Relaxed structures: Fm-3m Pt(110) on P-3m1 La2O3(01-11)

5 cells of Pt(110) on 2 of La2O3(01-11), with [001] along [2-1-10]; the film is strained by +0.1% and −0.3% in the plane and +0.4% along its normal. The learned potential PET-MAD placed the film on the substrate, for up to three pairs of terminations. DFT then relaxed up to 6 Å on each side of the interface, with the rest of the substrate held and the rest of the film rigid, and the same atoms of each slab alone.

The strained slab of Fm-3m Pt(110) alone (Pt45), relaxed in r2SCAN+rVV10:
45
Lattice="3.9241 0 0 0 13.9259 0 0 0 24" pbc="T T F"
Pt 3.387 0.429 6.596
Pt 3.387 3.215 6.596
Pt 3.387 5.999 6.596
Pt 3.387 8.784 6.596
Pt 3.387 11.57 6.597
Pt 1.424 1.821 7.769
Pt 1.424 4.606 7.77
Pt 1.424 7.391 7.77
Pt 1.424 10.177 7.77
Pt 1.424 12.962 7.77
Pt 3.384 0.428 9.267
Pt 3.384 3.213 9.267
Pt 3.384 5.998 9.267
Pt 3.384 8.784 9.267
Pt 3.384 11.569 9.267
Pt 1.421 1.821 10.613
Pt 1.421 4.606 10.614
Pt 1.421 7.391 10.614
Pt 1.421 10.176 10.614
Pt 1.421 12.961 10.614
Pt 3.382 0.429 12.008
Pt 3.382 3.214 12.008
Pt 3.382 5.999 12.008
Pt 3.382 8.784 12.008
Pt 3.382 11.569 12.008
Pt 1.42 1.821 13.374
Pt 1.42 4.606 13.374
Pt 1.42 7.391 13.374
Pt 1.42 10.176 13.374
Pt 1.42 12.962 13.374
Pt 3.383 0.428 14.763
Pt 3.383 3.213 14.763
Pt 3.383 5.999 14.763
Pt 3.383 8.784 14.763
Pt 3.383 11.569 14.763
Pt 1.425 1.819 16.262
Pt 1.425 4.604 16.262
Pt 1.425 7.389 16.262
Pt 1.425 10.175 16.262
Pt 1.425 12.96 16.262
Pt 3.389 0.425 17.446
Pt 3.389 3.211 17.446
Pt 3.389 5.996 17.446
Pt 3.389 8.781 17.446
Pt 3.389 11.566 17.446
